Relaxed structures: Amm2 BaTiO3(010) on Ima2 Ba2In2O5(100)

3 cells of BaTiO3(010) on 2 of Ba2In2O5(100), with [001] along [001]; the film is strained by +4.9% and +2.5% in the plane and −0.8% along its normal. The learned potential PET-MAD placed the film on the substrate, for up to three pairs of terminations. DFT then relaxed up to 6 Å on each side of the interface, with the rest of the substrate held and the rest of the film rigid, and the same atoms of each slab alone.

The interface (45 Ba, 24 In, 123 O and 21 Ti atoms), relaxed in r2SCAN+rVV10:
213
Lattice="5.9602 0 0 0 12.2181 0 0 0 60.48" pbc="T T F"
O 3.001 3.656 7.305
O 3.001 9.765 7.305
In 2.968 5.389 8.006
In 2.968 11.498 8.006
O 2.933 0.383 9.594
O 2.933 6.492 9.594
O 5.782 2.768 10.075
O 5.782 8.877 10.075
Ba 3.045 2.927 10.284
Ba 3.045 9.036 10.284
Ba 5.94 0.22 10.404
Ba 5.94 6.329 10.404
O 1.51 4.613 12.044
O 1.51 10.722 12.044
In 5.941 3.1 12.123
O 4.454 4.67 12.088
In 5.941 9.209 12.123
O 4.454 10.779 12.088
O 1.485 1.521 12.317
O 1.485 7.63 12.317
In 2.954 0.003 12.352
O 4.424 1.51 12.37
In 2.954 6.112 12.352
O 4.424 7.619 12.37
Ba 2.98 3.143 14.041
Ba 0 6.021 14.041
Ba 2.98 9.252 14.041
Ba 0 12.13 14.041
O 5.802 3.382 14.506
O 2.821 5.782 14.506
O 5.802 9.491 14.506
O 2.821 11.891 14.506
In 3.132 0.379 16.396
O 5.184 0.802 16.396
O 2.204 2.253 16.396
In 0.152 2.676 16.396
In 3.132 6.488 16.396
O 5.184 6.911 16.396
O 2.204 8.362 16.396
In 0.152 8.785 16.396
O 5.802 3.382 18.287
O 2.821 5.782 18.287
O 5.802 9.491 18.287
O 2.821 11.891 18.287
Ba 2.98 3.143 18.751
Ba 0 6.021 18.751
Ba 2.98 9.252 18.751
Ba 0 12.13 18.751
O 4.464 1.501 20.434
O 1.484 1.553 20.434
O 4.464 7.61 20.434
O 1.484 7.662 20.434
In 2.951 0 20.569
In 5.931 3.055 20.569
In 2.951 6.109 20.569
In 5.931 9.164 20.569
O 1.484 4.556 20.703
O 4.464 4.608 20.703
O 1.484 10.665 20.703
O 4.464 10.717 20.703
Ba 0 0.088 22.387
Ba 2.98 2.966 22.387
Ba 0 6.197 22.387
Ba 2.98 9.075 22.387
O 2.821 0.327 22.851
O 5.802 2.727 22.851
O 2.821 6.436 22.851
O 5.802 8.836 22.851
In 0.152 3.433 24.742
O 2.204 3.856 24.742
O 5.184 5.307 24.742
In 3.132 5.73 24.742
In 0.152 9.543 24.742
O 2.204 9.965 24.742
O 5.184 11.416 24.742
In 3.132 11.839 24.742
O 2.821 0.327 26.632
O 5.802 2.727 26.632
O 2.821 6.436 26.632
O 5.802 8.836 26.632
Ba 0 0.088 27.096
Ba 2.98 2.966 27.096
Ba 0 6.197 27.096
Ba 2.98 9.075 27.096
O 1.469 10.697 28.734
O 4.449 10.712 28.762
In 2.945 12.202 28.848
O 1.471 4.554 28.898
O 4.426 4.562 28.889
In 2.95 6.103 28.859
O 1.469 7.615 28.984
O 4.483 7.574 28.995
In 5.94 9.162 28.979
O 1.497 1.529 29.13
O 4.431 1.491 29.11
In 5.927 3.024 29.076
Ba 5.919 6.024 30.743
Ba 2.956 9.135 30.662
Ba 2.955 3.134 30.816
Ba 5.903 12.052 30.755
O 2.958 6.075 31.107
O 0.037 9.43 31.117
O 2.974 11.801 31.116
O 5.889 3.253 31.277
In 2.851 6.639 33.017
In 2.798 11.66 33.052
O 3.042 8.69 33.439
Ba 5.922 3.065 33.778
O 1.454 0.821 33.885
O 4.176 0.864 33.868
O 1.494 5.285 33.881
O 4.208 5.257 33.929
O 2.764 10.87 34.964
Ti 2.899 1.236 35.199
O 2.802 3.056 35.197
Ba 5.786 11.333 35.184
Ti 2.912 4.968 35.254
Ba 5.826 6.867 35.267
Ti 2.849 8.966 35.335
O 2.755 7.033 35.422
O 4.323 9.116 36.395
O 1.259 9.12 36.462
O 1.277 0.928 36.618
O 4.151 0.906 36.579
O 1.252 4.97 36.644
O 4.257 5.034 36.667
Ti 5.959 0.897 37.938
Ti 5.906 4.781 37.915
O 5.76 7.212 37.945
O 5.738 11.188 37.927
Ba 2.88 2.946 38.023
O 5.735 2.957 38.036
Ti 5.934 9.031 37.962
Ba 2.883 11.152 37.964
Ba 2.848 6.952 38.06
O 1.205 0.939 39.347
O 1.229 9.131 39.296
O 4.181 0.941 39.432
O 1.172 5.018 39.352
O 4.19 5.017 39.437
O 4.196 9.106 39.39
Ti 2.958 0.829 40.789
Ba 5.838 2.933 40.788
O 2.749 3.051 40.789
Ti 2.958 4.902 40.789
Ba 5.838 7.006 40.788
O 2.749 7.123 40.789
Ti 2.958 8.975 40.789
Ba 5.838 11.079 40.788
O 2.749 11.196 40.789
O 1.201 0.966 42.221
O 4.181 0.965 42.169
O 1.201 5.038 42.221
O 4.181 5.038 42.169
O 1.201 9.111 42.221
O 4.181 9.111 42.169
Ti 5.939 0.829 43.602
Ba 2.858 2.933 43.6
O 5.729 3.051 43.602
Ti 5.939 4.902 43.602
Ba 2.858 7.006 43.6
O 5.729 7.123 43.602
Ti 5.939 8.975 43.602
Ba 2.858 11.079 43.6
O 5.729 11.196 43.602
O 1.2 0.965 44.982
O 4.181 0.966 45.034
O 1.2 5.038 44.982
O 4.181 5.038 45.034
O 1.2 9.111 44.982
O 4.181 9.111 45.034
Ti 2.958 0.829 46.414
Ba 5.838 2.933 46.413
O 2.749 3.051 46.414
Ti 2.958 4.902 46.414
Ba 5.838 7.006 46.413
O 2.749 7.123 46.414
Ti 2.958 8.975 46.414
Ba 5.838 11.079 46.413
O 2.749 11.196 46.414
O 1.201 0.966 47.846
O 4.181 0.965 47.794
O 1.201 5.038 47.846
O 4.181 5.038 47.794
O 1.201 9.111 47.846
O 4.181 9.111 47.794
Ba 2.837 2.942 49.198
O 5.749 3.051 49.249
Ba 2.837 7.015 49.198
O 5.749 7.124 49.249
Ba 2.837 11.088 49.198
O 5.749 11.197 49.249
Ti 5.938 0.839 49.252
Ti 5.938 4.912 49.252
Ti 5.938 8.984 49.252
O 4.222 0.956 50.527
O 4.222 5.029 50.527
O 4.222 9.101 50.527
O 1.139 0.963 50.686
O 1.139 5.036 50.686
O 1.139 9.108 50.686
Ti 3.147 0.885 51.975
O 2.713 3.03 52.025
Ti 3.147 4.957 51.975
O 2.713 7.103 52.025
Ti 3.147 9.03 51.975
O 2.713 11.176 52.025
Ba 5.841 2.955 52.09
Ba 5.841 7.027 52.09
Ba 5.841 11.1 52.09
O 4.407 0.943 53.153
O 4.407 5.016 53.153
O 4.407 9.089 53.153

The strained slab of Amm2 BaTiO3(010) alone (21 Ba, 63 O and 21 Ti atoms), relaxed in r2SCAN+rVV10:
105
Lattice="5.9602 0 0 0 12.2181 0 0 0 33.6" pbc="T T F"
O 4.379 0.924 7.255
O 4.379 4.996 7.255
O 4.378 9.069 7.255
Ba 5.831 2.933 8.3
Ba 5.83 7.006 8.3
Ba 5.83 11.078 8.3
Ti 3.134 0.865 8.45
O 2.727 3.007 8.411
Ti 3.133 4.938 8.45
O 2.727 7.08 8.411
Ti 3.133 9.01 8.45
O 2.727 11.153 8.411
O 1.133 0.94 9.678
O 1.133 5.013 9.678
O 1.133 9.085 9.678
O 4.222 0.934 9.891
O 4.223 5.006 9.891
O 4.223 9.079 9.891
Ti 5.951 0.817 11.133
O 5.759 3.027 11.136
Ti 5.951 4.89 11.133
O 5.759 7.1 11.136
Ti 5.952 8.962 11.133
O 5.758 11.172 11.136
Ba 2.851 2.924 11.207
Ba 2.852 6.997 11.207
Ba 2.852 11.07 11.207
O 1.245 0.942 12.501
O 1.245 5.015 12.501
O 1.245 9.088 12.501
O 4.213 0.937 12.639
O 4.213 5.01 12.639
O 4.213 9.082 12.639
Ti 2.969 0.815 13.987
Ba 5.849 2.919 13.986
O 2.76 3.037 13.988
Ti 2.969 4.888 13.987
Ba 5.849 6.992 13.986
O 2.76 7.109 13.988
Ti 2.969 8.961 13.987
Ba 5.849 11.065 13.986
O 2.76 11.182 13.988
O 1.212 0.951 15.419
O 4.191 0.951 15.367
O 1.212 5.024 15.419
O 4.191 5.024 15.367
O 1.212 9.097 15.419
O 4.191 9.097 15.367
Ti 5.949 0.815 16.8
Ba 2.869 2.919 16.798
O 5.74 3.037 16.8
Ti 5.949 4.888 16.8
Ba 2.869 6.992 16.798
O 5.74 7.109 16.8
Ti 5.949 8.961 16.8
Ba 2.869 11.065 16.798
O 5.74 11.182 16.8
O 1.211 0.951 18.18
O 4.192 0.951 18.232
O 1.211 5.024 18.18
O 4.192 5.024 18.232
O 1.211 9.097 18.18
O 4.192 9.097 18.232
Ti 2.969 0.815 19.612
Ba 5.849 2.919 19.611
O 2.76 3.037 19.612
Ti 2.969 4.888 19.612
Ba 5.849 6.992 19.611
O 2.76 7.109 19.612
Ti 2.969 8.961 19.612
Ba 5.849 11.065 19.611
O 2.76 11.182 19.612
O 1.212 0.951 21.044
O 4.191 0.951 20.992
O 1.212 5.024 21.044
O 4.191 5.024 20.992
O 1.212 9.097 21.044
O 4.191 9.097 20.992
Ba 2.848 2.928 22.396
O 5.76 3.037 22.447
Ba 2.848 7.001 22.396
O 5.76 7.11 22.447
Ba 2.848 11.073 22.396
O 5.76 11.183 22.447
Ti 5.949 0.825 22.45
Ti 5.949 4.897 22.45
Ti 5.949 8.97 22.45
O 4.233 0.942 23.725
O 4.233 5.014 23.725
O 4.233 9.087 23.725
O 1.15 0.949 23.884
O 1.15 5.022 23.884
O 1.15 9.094 23.884
Ti 3.157 0.871 25.173
O 2.724 3.016 25.223
Ti 3.157 4.943 25.173
O 2.724 7.089 25.223
Ti 3.157 9.016 25.173
O 2.724 11.162 25.223
Ba 5.852 2.941 25.288
Ba 5.852 7.013 25.288
Ba 5.852 11.086 25.288
O 4.417 0.929 26.351
O 4.417 5.002 26.351
O 4.417 9.075 26.351
